Relaxed structures: I4/m Ga2Te5(121) on C2/m Sb2AsS2(20-1)

2 cells of Ga2Te5(121) on 3 of Sb2AsS2(20-1), with [11-3] along [010]; the film is strained by +0.8% and −3.2% in the plane and +0.3% along its normal. The learned potential PET-MAD placed the film on the substrate, for up to three pairs of terminations. DFT then relaxed up to 6 Å on each side of the interface, with the rest of the substrate held and the rest of the film rigid, and the same atoms of each slab alone.

The interface (30 As, 28 Ga, 60 S, 60 Sb and 70 Te atoms), relaxed in r2SCAN+rVV10:
248
Lattice="-11.8304 0 0 -5.9152 -11.4368 0 0 0 60.48" pbc="T T F"
Sb -15.78 -8.2 6.53
Sb -11.836 -8.2 6.53
Sb -7.893 -8.2 6.53
S -13.802 -11.092 6.71
S -9.858 -11.092 6.71
S -5.915 -11.092 6.71
As -13.808 -6.39 6.728
As -9.865 -6.39 6.728
As -5.921 -6.39 6.728
Sb -9.858 -1.645 6.726
Sb -5.914 -1.645 6.726
Sb -1.971 -1.645 6.726
S -11.83 -3.494 6.968
S -7.887 -3.494 6.968
S -3.943 -3.494 6.968
S -15.773 -8.929 8.883
S -11.83 -8.929 8.883
S -7.886 -8.929 8.883
Sb -13.802 -10.781 9.122
Sb -9.859 -10.781 9.122
Sb -5.915 -10.781 9.122
As -13.808 -6.025 9.123
As -9.864 -6.025 9.123
As -5.921 -6.025 9.123
S -9.855 -1.34 9.147
S -5.912 -1.34 9.147
S -1.968 -1.34 9.147
Sb -11.836 -4.206 9.349
Sb -7.892 -4.206 9.349
Sb -3.949 -4.206 9.349
Sb -13.802 -8.101 11.903
Sb -9.859 -8.101 11.903
Sb -5.915 -8.101 11.903
S -15.774 -10.997 12.142
S -11.83 -10.997 12.142
S -7.887 -10.997 12.142
As -11.83 -6.279 12.153
As -7.887 -6.279 12.153
As -3.944 -6.279 12.153
Sb -11.83 -1.567 12.16
Sb -7.887 -1.567 12.16
Sb -3.943 -1.567 12.16
S -9.859 -3.412 12.42
S -5.915 -3.412 12.42
S -1.972 -3.412 12.42
S -13.802 -8.813 14.302
S -9.859 -8.813 14.302
S -5.915 -8.813 14.302
Sb -15.774 -10.658 14.562
Sb -11.83 -10.658 14.562
Sb -7.887 -10.658 14.562
As -11.83 -5.946 14.569
As -7.887 -5.946 14.569
As -3.943 -5.946 14.569
S -11.83 -1.228 14.58
S -7.887 -1.228 14.58
S -3.943 -1.228 14.58
Sb -13.802 -4.123 14.819
Sb -9.859 -4.123 14.819
Sb -5.915 -4.123 14.819
Sb -15.774 -7.989 17.337
Sb -11.83 -7.989 17.337
Sb -7.887 -7.989 17.337
S -13.802 -10.884 17.577
S -9.859 -10.884 17.577
S -5.915 -10.884 17.577
As -13.802 -6.167 17.588
As -9.859 -6.167 17.588
As -5.915 -6.167 17.588
Sb -9.859 -1.454 17.594
Sb -5.915 -1.454 17.594
Sb -1.972 -1.454 17.594
S -11.83 -3.299 17.854
S -7.887 -3.299 17.854
S -3.943 -3.299 17.854
S -15.774 -8.7 19.737
S -11.83 -8.7 19.737
S -7.887 -8.7 19.737
Sb -13.802 -10.545 19.997
Sb -9.859 -10.545 19.997
Sb -5.915 -10.545 19.997
As -13.802 -5.833 20.003
As -9.859 -5.833 20.003
As -5.915 -5.833 20.003
S -9.859 -1.115 20.014
S -5.915 -1.115 20.014
S -1.972 -1.115 20.014
Sb -11.83 -4.011 20.254
Sb -7.887 -4.011 20.254
Sb -3.943 -4.011 20.254
Sb -13.802 -7.876 22.772
Sb -9.859 -7.876 22.772
Sb -5.915 -7.876 22.772
S -15.774 -10.772 23.011
S -11.83 -10.772 23.011
S -7.887 -10.772 23.011
As -11.83 -6.054 23.022
As -7.887 -6.054 23.022
As -3.943 -6.054 23.022
Sb -11.83 -1.342 23.029
Sb -7.887 -1.342 23.029
Sb -3.943 -1.342 23.029
S -9.859 -3.187 23.289
S -5.915 -3.187 23.289
S -1.972 -3.187 23.289
S -13.802 -8.588 25.171
S -9.859 -8.588 25.171
S -5.915 -8.588 25.171
Sb -15.774 -10.433 25.431
Sb -11.83 -10.433 25.431
Sb -7.887 -10.433 25.431
As -11.83 -5.721 25.438
As -7.887 -5.721 25.438
As -3.943 -5.721 25.438
S -11.83 -1.003 25.449
S -7.887 -1.003 25.449
S -3.943 -1.003 25.449
Sb -13.802 -3.898 25.688
Sb -9.859 -3.898 25.688
Sb -5.915 -3.898 25.688
Sb -15.769 -7.8 28.244
Sb -11.787 -7.819 28.329
Sb -7.887 -7.767 28.275
S -13.765 -10.695 28.412
Sb -9.857 -1.27 28.421
Sb -1.951 -1.259 28.406
Sb -5.93 -1.193 28.445
S -9.885 -10.676 28.469
S -5.929 -10.684 28.45
As -9.86 -5.952 28.533
As -5.902 -5.963 28.466
S -11.818 -3.1 28.525
As -13.774 -6.029 28.564
S -7.901 -3.098 28.716
S -3.894 -3.118 28.75
S -15.767 -8.523 30.622
S -11.814 -8.517 30.716
S -7.898 -8.526 30.667
S -1.94 -0.979 30.834
Sb -13.891 -10.378 30.856
Sb -9.924 -10.407 30.897
Sb -6.007 -10.415 30.87
As -5.931 -5.68 30.886
As -9.862 -5.598 30.947
S -5.881 -0.982 30.869
S -9.861 -0.93 30.866
As -13.715 -5.446 30.953
Sb -11.712 -3.604 31.023
Sb -7.862 -3.792 31.105
Sb -4.022 -3.805 31.107
Ga -13.79 -6.047 33.495
Te -15.281 -9.658 33.908
Te -8.249 -5.889 34.092
Te -12.392 -3.914 34.121
Te -5.282 -0.174 34.112
Te -4.424 -6.212 34.281
Te -4.869 -3.395 34.309
Te -1.585 -0.477 34.31
Te -7.909 -9.094 34.364
Ga -10.892 -0.211 34.373
Te -12.175 -7.853 34.6
Te -9.202 -2.156 34.706
Ga -13.646 -11.4 35.007
Ga -10.706 -5.691 35.005
Ga -10.677 -11.075 36.596
Ga -7.655 -5.357 36.574
Te -9.111 -8.897 36.881
Te -6.123 -3.195 36.889
Te -16.938 -10.732 37.31
Te -13.956 -4.978 37.29
Te -13.494 -7.93 37.371
Te -10.508 -2.337 37.482
Te -13.114 -10.922 37.575
Te -10.108 -5.255 37.592
Te -6.062 -7.025 37.9
Te -3.134 -1.295 37.895
Ga -7.551 -10.62 38.245
Ga -4.569 -4.9 38.235
Ga -16.349 -10.129 39.797
Ga -13.392 -4.411 39.797
Te -14.879 -7.967 40.108
Te -11.921 -2.248 40.108
Te -10.849 -9.765 40.451
Te -7.891 -4.046 40.451
Te -7.441 -7.028 40.597
Te -4.483 -1.31 40.597
Te -6.981 -10.022 40.752
Te -4.024 -4.303 40.752
Te -11.83 -6.101 41.104
Te -8.872 -0.382 41.104
Ga -13.313 -9.657 41.407
Ga -10.356 -3.938 41.407
Ga -10.309 -9.231 42.983
Ga -7.351 -3.512 42.983
Te -8.838 -7.068 43.295
Te -5.88 -1.35 43.295
Te -4.808 -8.866 43.638
Te -1.85 -3.148 43.638
Te -13.231 -6.13 43.784
Te -10.273 -0.411 43.784
Te -12.771 -9.123 43.938
Te -9.813 -3.405 43.938
Te -8.747 -10.921 44.29
Te -5.789 -5.202 44.29
Ga -7.272 -8.758 44.594
Ga -4.315 -3.04 44.594
Ga -16.098 -8.332 46.17
Ga -13.141 -2.614 46.17
Te -14.627 -6.17 46.481
Te -11.67 -0.451 46.481
Te -10.598 -7.968 46.824
Te -7.64 -2.249 46.824
Te -10.148 -10.95 46.97
Te -7.19 -5.231 46.97
Te -6.73 -8.225 47.125
Te -3.773 -2.506 47.125
Te -14.537 -10.022 47.477
Te -11.579 -4.304 47.477
Ga -13.062 -7.86 47.78
Ga -10.105 -2.142 47.78
Ga -10.058 -7.434 49.356
Ga -7.1 -1.715 49.356
Te -11.524 -11.006 49.677
Te -8.566 -5.287 49.677
Te -15.978 -10.008 50.111
Te -4.49 -7.077 50.054
Te -13.021 -4.29 50.111
Te -1.533 -1.358 50.054
Te -12.501 -7.322 50.296
Te -9.543 -1.604 50.296
Te -8.46 -9.105 50.719
Te -5.503 -3.386 50.719
Ga -6.938 -6.893 51.026
Ga -3.98 -1.174 51.026
Ga -3.983 -6.685 52.682
Ga -1.025 -0.966 52.682
Te -5.428 -10.211 52.838
Te -2.47 -4.492 52.838
Te -9.73 -8.806 53.183
Ga -12.645 -6.478 53.231
Te -6.772 -3.088 53.183
Ga -9.687 -0.76 53.231
Te -10.147 -6.004 53.335
Te -7.189 -0.285 53.335
Te -6.432 -6.398 53.512
Te -3.474 -0.68 53.512
Te -14.238 -8.323 53.97
Te -11.28 -2.605 53.97

The strained slab of I4/m Ga2Te5(121) alone (28 Ga and 70 Te atoms), relaxed in r2SCAN+rVV10:
98
Lattice="-11.8304 0 0 -5.9152 -11.4368 0 0 0 33.6" pbc="T T F"
Te -15.164 -9.716 6.607
Te -12.206 -3.997 6.607
Te -8.166 -5.878 7.069
Te -5.208 -0.16 7.07
Te -4.455 -6.251 7.271
Ga -13.782 -5.845 7.347
Te -1.498 -0.532 7.271
Ga -10.825 -0.126 7.348
Te -7.842 -9.169 7.42
Te -4.884 -3.451 7.42
Te -12.129 -7.823 7.745
Te -9.171 -2.105 7.745
Ga -13.582 -11.344 7.899
Ga -10.625 -5.626 7.899
Ga -10.633 -11.102 9.557
Ga -7.676 -5.383 9.557
Te -9.089 -8.912 9.886
Te -6.131 -3.193 9.886
Te -16.902 -10.69 10.297
Te -13.944 -4.972 10.297
Te -13.086 -10.924 10.523
Te -13.424 -8.001 10.457
Te -10.129 -5.205 10.524
Te -10.467 -2.282 10.456
Te -6.058 -7.01 10.907
Te -3.099 -1.292 10.908
Ga -7.517 -10.612 11.251
Ga -4.558 -4.893 11.251
Ga -16.316 -10.11 12.803
Ga -13.358 -4.391 12.803
Te -14.845 -7.947 13.114
Te -11.887 -2.228 13.114
Te -10.815 -9.745 13.457
Te -7.857 -4.027 13.457
Te -7.407 -7.009 13.603
Te -4.449 -1.29 13.603
Te -6.947 -10.002 13.758
Te -3.99 -4.284 13.758
Te -11.796 -6.081 14.11
Te -8.838 -0.363 14.11
Ga -13.279 -9.637 14.413
Ga -10.322 -3.919 14.413
Ga -10.275 -9.211 15.989
Ga -7.317 -3.493 15.989
Te -8.804 -7.049 16.3
Te -5.846 -1.33 16.3
Te -4.774 -8.847 16.644
Te -1.817 -3.128 16.644
Te -13.197 -6.11 16.789
Te -10.239 -0.392 16.789
Te -12.737 -9.104 16.944
Te -9.779 -3.385 16.944
Te -8.713 -10.901 17.296
Te -5.755 -5.183 17.296
Ga -7.239 -8.739 17.599
Ga -4.281 -3.021 17.599
Ga -16.064 -8.313 19.176
Ga -13.107 -2.594 19.176
Te -14.593 -6.15 19.487
Te -11.636 -0.432 19.487
Te -10.564 -7.948 19.83
Te -7.606 -2.23 19.83
Te -10.114 -10.93 19.976
Te -7.156 -5.212 19.976
Te -6.696 -8.205 20.131
Te -3.739 -2.487 20.131
Te -14.503 -10.003 20.483
Te -11.545 -4.284 20.483
Ga -13.028 -7.841 20.786
Ga -10.071 -2.122 20.786
Ga -10.024 -7.414 22.362
Ga -7.066 -1.696 22.362
Te -11.49 -10.986 22.683
Te -8.532 -5.268 22.683
Te -15.944 -9.989 23.117
Te -4.457 -7.057 23.06
Te -12.987 -4.27 23.117
Te -1.499 -1.339 23.06
Te -12.467 -7.303 23.302
Te -9.509 -1.584 23.302
Te -8.427 -9.085 23.724
Te -5.469 -3.367 23.724
Ga -6.904 -6.873 24.032
Ga -3.946 -1.155 24.032
Ga -3.949 -6.665 25.688
Ga -0.991 -0.947 25.688
Te -5.394 -10.191 25.843
Te -2.436 -4.473 25.843
Te -9.696 -8.787 26.189
Ga -12.611 -6.459 26.237
Te -6.738 -3.068 26.189
Ga -9.653 -0.74 26.237
Te -10.113 -5.984 26.34
Te -7.155 -0.266 26.34
Te -6.398 -6.379 26.518
Te -3.44 -0.66 26.518
Te -14.204 -8.303 26.975
Te -11.247 -2.585 26.975
